Relaxed crystal structures

Ti2MnNi4Sb4 (I-42m), relaxed in r2SCANh:
{"group": "I-42m", "cell": {"a": 5.889, "c": 11.571}, "sites": [["Mn", "2a", 0, 0, 0], ["Ti", "4d", 0, 0.5, 0.25], ["Ni", "8i", 0.2423, 0.2423, 0.1319], ["Sb", "4c", 0, 0.5, 0], ["Sb", "4e", 0, 0, 0.26]]}
